Relaxed crystal structures

NaCo4O8 (R-3m), relaxed in r2SCAN:
{"group": "R-3m", "cell": {"a": 5.574, "c": 16.814}, "sites": [["Na", "3a", 0, 0, 0], ["Co", "3b", 0, 0, 0.5], ["Co", "9d", 0.5, 0, 0.5], ["O", "6c", 0, 0, 0.2225], ["O", "18h", 0.1657, 0.8343, 0.11]]}

CdNi4O8 (R-3m), relaxed in r2SCAN:
{"group": "R-3m", "cell": {"a": 5.653, "c": 16.377}, "sites": [["Cd", "3a", 0, 0, 0], ["Ni", "3b", 0, 0, 0.5], ["Ni", "9d", 0.5, 0, 0.5], ["O", "6c", 0, 0, 0.2246], ["O", "18h", 0.1562, 0.8438, 0.1064]]}

PbNi4O8 (P-1), relaxed in r2SCAN:
{"group": "P-1", "cell": {"a": 5.617, "b": 5.621, "c": 6.636, "alpha": 112.2, "beta": 91.6, "gamma": 118.82}, "sites": [["Pb", "1a", 0, 0, 0], ["Ni", "1b", 0, 0, 0.5], ["Ni", "1f", 0.5, 0, 0.5], ["Ni", "1g", 0, 0.5, 0.5], ["Ni", "1h", 0.5, 0.5, 0.5], ["O", "2i", 0.2165, 0.9242, 0.6587], ["O", "2i", 0.2194, 0.4249, 0.6566], ["O", "2i", 0.2609, 0.5348, 0.3274], ["O", "2i", 0.3074, 0.0809, 0.3302]]}

LiCo4O8 (R-3m), relaxed in r2SCAN:
{"group": "R-3m", "cell": {"a": 5.569, "c": 14.518}, "sites": [["Li", "3a", 0, 0, 0], ["Co", "3b", 0, 0, 0.5], ["Co", "9d", 0.5, 0, 0.5], ["O", "6c", 0, 0, 0.231], ["O", "18h", 0.1648, 0.8352, 0.1006]]}
